Relaxed structures: In0.5625Ga0.4375P/In0.4375Ga0.5625P on GaAs(110)

Each layer is strained to the substrate's lattice, and an alloy is one quasirandom cell.

A superlattice of the two layers (Ga32In32P64), relaxed in r2SCAN:
128
Lattice="7.9917 0 0 0 11.302 0 0 0 32.0334" pbc="T T T"
P 2.097 4.222 0.9
In 7.958 5.601 0.949
P 5.983 9.781 0.9
In 4.029 0.055 0.96
In 7.948 0.054 0.952
P 5.897 4.116 1.008
Ga 4.035 5.579 0.966
P 1.999 9.902 1.014
P 7.883 1.521 3.006
In 2.053 2.848 3.039
Ga 5.938 2.837 3.039
P 4.004 6.814 3.025
P 0.008 7.032 3.014
In 5.935 8.445 3.046
P 4.107 1.369 3.12
In 2.072 8.446 3.05
P 5.903 4.143 5.038
P 2.111 9.999 5.043
Ga 4.037 0.046 5.08
In 7.958 0.052 5.064
P 2.097 4.252 5.146
Ga 4.037 5.581 5.073
In 7.96 5.598 5.06
P 5.886 9.878 5.151
P 4 1.488 6.961
P 0.004 1.627 7.046
Ga 5.947 2.848 7.035
Ga 2.053 2.859 7.034
P 7.889 7.141 7.033
In 2.058 8.449 7.036
Ga 5.939 8.441 7.037
P 4.107 6.937 7.053
In 4.028 0.052 9.038
In 7.945 0.056 9.03
P 2.106 4.224 8.959
Ga 4.037 5.575 9.035
In 7.959 5.595 9.028
P 5.975 9.786 8.962
P 5.89 4.115 9.069
P 2 9.906 9.075
P 7.882 1.516 11.09
In 2.048 2.848 11.1
Ga 5.941 2.837 11.104
P 4.004 6.819 11.086
P 0.009 7.024 11.098
In 2.068 8.444 11.111
In 5.94 8.444 11.107
P 4.106 1.377 11.187
Ga 4.037 0.045 13.142
In 7.958 0.053 13.149
P 5.903 4.142 13.102
Ga 4.037 5.58 13.132
In 7.96 5.598 13.147
P 2.111 9.998 13.104
P 2.097 4.251 13.208
P 5.886 9.877 13.213
P 4 1.482 15.026
P 0.003 1.63 15.132
Ga 5.944 2.848 15.101
Ga 2.055 2.859 15.098
P 4.109 6.932 15.112
P 7.89 7.146 15.119
In 2.063 8.448 15.097
Ga 5.938 8.443 15.1
P 2.102 4.224 17.021
P 5.979 9.784 17.025
In 4.028 0.054 17.112
In 7.947 0.055 17.113
P 5.898 4.115 17.132
Ga 4.037 5.581 17.102
In 7.961 5.6 17.113
P 1.998 9.901 17.138
P 3.997 6.873 19.126
P 4.1 1.433 19.23
P 7.878 1.447 19.228
Ga 5.976 2.849 19.174
In 2.005 2.856 19.166
P 0 6.953 19.245
In 2.017 8.455 19.187
In 5.974 8.453 19.177
Ga 4.024 0.071 21.147
P 5.99 4.245 21.114
Ga 4.025 5.605 21.136
P 2.002 10.107 21.116
Ga 7.95 0.08 21.158
P 1.991 4.352 21.214
Ga 7.952 5.612 21.156
P 5.975 9.987 21.219
P 3.994 1.536 22.994
P 7.989 1.562 23.015
Ga 2.013 2.872 23.045
P 7.885 7.076 22.992
In 2.019 8.458 23.042
Ga 5.973 8.454 23.043
Ga 5.975 2.86 23.052
P 4.102 6.982 23.08
P 2.094 4.223 24.979
Ga 4.036 5.585 25.05
P 5.988 9.778 24.98
In 4.03 0.056 25.051
In 7.95 0.053 25.052
P 5.906 4.115 25.088
In 7.961 5.606 25.05
P 1.996 9.896 25.094
Ga 5.974 2.849 27.126
In 2.011 2.856 27.122
P 3.997 6.868 27.082
In 2.022 8.456 27.144
In 5.97 8.454 27.133
P 4.102 1.425 27.179
P 7.879 1.451 27.162
P 0 6.96 27.179
Ga 4.024 0.072 29.102
Ga 7.951 0.08 29.092
P 5.989 4.246 29.066
Ga 4.025 5.607 29.095
Ga 7.952 5.613 29.088
P 2.002 10.108 29.071
P 1.992 4.354 29.167
P 5.975 9.988 29.173
P 3.994 1.543 30.945
P 7.989 1.56 30.947
P 7.883 7.071 30.924
Ga 2.011 2.873 30.997
Ga 5.978 2.86 31.002
P 4.101 6.989 31.038
In 2.014 8.458 30.998
Ga 5.975 8.453 30.996
